Relaxed structures: Y2CdSe4

In Y2CdSe4 at 1.5 GPa, every Cd atom was replaced by Mg, Zn or Hg. Each began in the structure of Y2CdSe4, and the atoms and the lattice relaxed at 1.5 GPa within its symmetry.

Y2CdSe4 (P3m1), at 1.5 GPa, relaxed in PBE (SIESTA):
{"group": "P3m1", "cell": {"a": 4.681, "c": 12.23}, "sites": [["Cd", "1b", "1/3", "2/3", 0.798], ["Se", "1b", "1/3", "2/3", 0.0067], ["Se", "1b", "1/3", "2/3", 0.4776], ["Se", "1c", "2/3", "1/3", 0.2695], ["Se", "1c", "2/3", "1/3", 0.7315], ["Y", "1b", "1/3", "2/3", 0.2098], ["Y", "1c", "2/3", "1/3", 0.5069]]}

Y2MgSe4 (P3m1), at 1.5 GPa, relaxed in PBEsol (GPAW):
{"group": "P3m1", "cell": {"a": 4.611, "c": 11.796}, "sites": [["Mg", "1b", "1/3", "2/3", 0.7918], ["Se", "1b", "1/3", "2/3", 0.4814], ["Se", "1b", "1/3", "2/3", 0.998], ["Se", "1c", "2/3", "1/3", 0.2687], ["Se", "1c", "2/3", "1/3", 0.741], ["Y", "1b", "1/3", "2/3", 0.2074], ["Y", "1c", "2/3", "1/3", 0.5117]]}

Y2MgSe4 (P3m1), at 1.5 GPa, relaxed in PBE (SIESTA):
{"group": "P3m1", "cell": {"a": 4.674, "c": 12.01}, "sites": [["Mg", "1b", "1/3", "2/3", 0.7926], ["Se", "1b", "1/3", "2/3", 0.4847], ["Se", "1b", "1/3", "2/3", 0.9985], ["Se", "1c", "2/3", "1/3", 0.2692], ["Se", "1c", "2/3", "1/3", 0.7387], ["Y", "1b", "1/3", "2/3", 0.2054], ["Y", "1c", "2/3", "1/3", 0.5109]]}

Y2ZnSe4 (P3m1), at 1.5 GPa, relaxed in PBEsol (GPAW):
{"group": "P3m1", "cell": {"a": 4.5, "c": 11.92}, "sites": [["Se", "1b", "1/3", "2/3", 0.4704], ["Se", "1b", "1/3", "2/3", 0.992], ["Se", "1c", "2/3", "1/3", 0.2719], ["Se", "1c", "2/3", "1/3", 0.7472], ["Y", "1b", "1/3", "2/3", 0.1999], ["Y", "1c", "2/3", "1/3", 0.52], ["Zn", "1b", "1/3", "2/3", 0.7987]]}

Y2ZnSe4 (P3m1), at 1.5 GPa, relaxed in PBE (SIESTA):
{"group": "P3m1", "cell": {"a": 4.601, "c": 12.056}, "sites": [["Se", "1b", "1/3", "2/3", 0.4769], ["Se", "1b", "1/3", "2/3", 0.9943], ["Se", "1c", "2/3", "1/3", 0.2702], ["Se", "1c", "2/3", "1/3", 0.7436], ["Y", "1b", "1/3", "2/3", 0.2008], ["Y", "1c", "2/3", "1/3", 0.5165], ["Zn", "1b", "1/3", "2/3", 0.7977]]}

Y2HgSe4 (P3m1), at 1.5 GPa, relaxed in PBEsol (GPAW):
{"group": "P3m1", "cell": {"a": 4.612, "c": 12.078}, "sites": [["Hg", "1b", "1/3", "2/3", 0.7999], ["Se", "1b", "1/3", "2/3", 0.0079], ["Se", "1b", "1/3", "2/3", 0.4712], ["Se", "1c", "2/3", "1/3", 0.2687], ["Se", "1c", "2/3", "1/3", 0.7321], ["Y", "1b", "1/3", "2/3", 0.2127], ["Y", "1c", "2/3", "1/3", 0.5074]]}

Y2HgSe4 (P3m1), at 1.5 GPa, relaxed in PBE (SIESTA):
{"group": "P3m1", "cell": {"a": 4.688, "c": 12.253}, "sites": [["Hg", "1b", "1/3", "2/3", 0.7987], ["Se", "1b", "1/3", "2/3", 0.0088], ["Se", "1b", "1/3", "2/3", 0.4755], ["Se", "1c", "2/3", "1/3", 0.269], ["Se", "1c", "2/3", "1/3", 0.7304], ["Y", "1b", "1/3", "2/3", 0.2117], ["Y", "1c", "2/3", "1/3", 0.5059]]}
